Relaxed structures: P-6m2 WC(10-10) on Fm-3m HfN(100)

5 cells of WC(10-10) on 4 of HfN(100), with [2-423] along [011]; the film is strained by +0.8% and −1.7% in the plane and +0.3% along its normal. The learned potential PET-MAD placed the film on the substrate, for up to three pairs of terminations. DFT then relaxed up to 6 Å on each side of the interface, with the rest of the substrate held and the rest of the film rigid, and the same atoms of each slab alone.

The interface (25 C, 24 Hf, 24 N and 25 W atoms), relaxed in r2SCAN+rVV10:
98
Lattice="6.3839 0 0 0 6.3839 0 0 0 38.4" pbc="T T F"
N 0.007 0 6.88
N 3.199 0 6.88
N 0.007 3.192 6.88
N 3.199 3.192 6.88
Hf 1.601 1.596 7.081
Hf 4.793 1.596 7.081
Hf 1.601 4.788 7.081
Hf 4.793 4.788 7.081
N 1.6 1.595 9.219
N 4.792 1.595 9.219
Hf 0.002 3.191 9.24
Hf 3.194 3.191 9.24
N 1.6 4.787 9.219
N 4.792 4.787 9.219
Hf 0.002 6.383 9.24
Hf 3.194 6.383 9.24
N 0 0 11.492
N 3.192 0 11.492
Hf 1.596 1.596 11.492
Hf 4.788 1.596 11.492
N 0 3.192 11.492
N 3.192 3.192 11.492
Hf 1.596 4.788 11.492
Hf 4.788 4.788 11.492
Hf 3.2 0.002 13.742
N 1.605 1.603 13.75
N 4.79 1.601 13.749
Hf 0.008 3.196 13.743
N 1.607 4.791 13.746
N 4.795 4.788 13.747
Hf 0.009 0.004 13.767
Hf 3.198 3.197 13.754
Hf 1.608 1.609 16.049
Hf 1.619 4.8 16.047
N 0.019 0.01 16.087
N 3.21 0.011 16.052
Hf 4.8 1.599 16.056
N 0.014 3.197 16.057
N 3.207 3.197 16.101
Hf 4.805 4.787 16.056
N 1.564 1.64 18.17
N 4.77 1.557 18.169
N 4.852 4.758 18.157
N 1.667 4.857 18.159
Hf 0.047 6.378 18.473
Hf 3.147 3.174 18.624
Hf 3.262 0.021 18.693
Hf 0.002 3.216 18.684
C 2.828 1.324 20.623
C 5.316 2.699 20.638
C 1.444 3.783 20.624
C 0.199 0.062 20.686
C 3.936 5.219 20.672
W 4.674 0.697 21.45
W 0.827 1.97 21.468
W 3.391 3.264 21.473
W 5.945 4.547 21.455
W 2.083 5.816 21.462
C 1.482 0.707 23.141
C 4.033 1.98 23.128
C 0.195 3.259 23.121
C 2.738 4.539 23.137
C 5.293 5.814 23.141
W 3.388 0.069 23.979
W 5.943 1.345 23.984
W 2.111 2.622 23.98
W 4.662 3.899 23.98
W 0.829 5.175 23.985
C 0.195 0.068 25.661
C 2.749 1.344 25.661
C 5.302 2.621 25.661
C 1.472 3.898 25.661
C 4.026 5.175 25.661
W 4.661 0.707 26.506
W 0.831 1.984 26.506
W 3.384 3.26 26.506
W 5.938 4.537 26.506
W 2.108 5.814 26.506
C 1.468 0.706 28.18
C 4.022 1.982 28.18
C 0.192 3.259 28.18
C 2.745 4.536 28.18
C 5.299 5.813 28.18
W 3.384 0.069 29.04
W 5.938 1.345 29.04
W 2.107 2.622 29.04
W 4.661 3.899 29.04
W 0.83 5.176 29.04
C 0.19 0.066 30.743
C 2.744 1.343 30.743
C 5.297 2.62 30.743
C 1.467 3.897 30.743
C 4.021 5.173 30.743
W 4.66 0.706 31.483
W 0.829 1.982 31.483
W 3.383 3.259 31.483
W 5.936 4.536 31.483
W 2.106 5.813 31.483

The strained slab of P-6m2 WC(10-10) alone (25 C and 25 W atoms), relaxed in r2SCAN+rVV10:
50
Lattice="6.3839 0 0 0 6.3839 0 0 0 24" pbc="T T F"
C 0.239 0.095 6.671
C 2.793 1.371 6.671
C 5.347 2.648 6.671
C 1.516 3.925 6.671
C 4.07 5.202 6.671
W 4.708 0.733 7.281
W 0.878 2.01 7.281
W 3.431 3.287 7.281
W 5.985 4.564 7.281
W 2.155 5.84 7.281
C 1.516 0.733 8.996
C 4.069 2.009 8.996
C 0.239 3.286 8.996
C 2.792 4.563 8.996
C 5.346 5.84 8.996
W 3.431 0.094 9.826
W 5.985 1.371 9.826
W 2.154 2.648 9.826
W 4.708 3.925 9.826
W 0.877 5.202 9.826
C 0.24 0.094 11.506
C 2.794 1.371 11.506
C 5.347 2.648 11.506
C 1.517 3.924 11.506
C 4.071 5.201 11.506
W 4.706 0.733 12.352
W 0.876 2.01 12.352
W 3.429 3.287 12.352
W 5.983 4.564 12.352
W 2.153 5.841 12.352
C 1.513 0.732 14.025
C 4.067 2.009 14.025
C 0.237 3.286 14.025
C 2.79 4.562 14.025
C 5.344 5.839 14.025
W 3.429 0.095 14.885
W 5.982 1.372 14.885
W 2.152 2.649 14.885
W 4.706 3.926 14.885
W 0.875 5.202 14.885
C 0.235 0.093 16.589
C 2.789 1.37 16.589
C 5.342 2.646 16.589
C 1.512 3.923 16.589
C 4.066 5.2 16.589
W 4.705 0.732 17.329
W 0.874 2.009 17.329
W 3.428 3.286 17.329
W 5.981 4.562 17.329
W 2.151 5.839 17.329
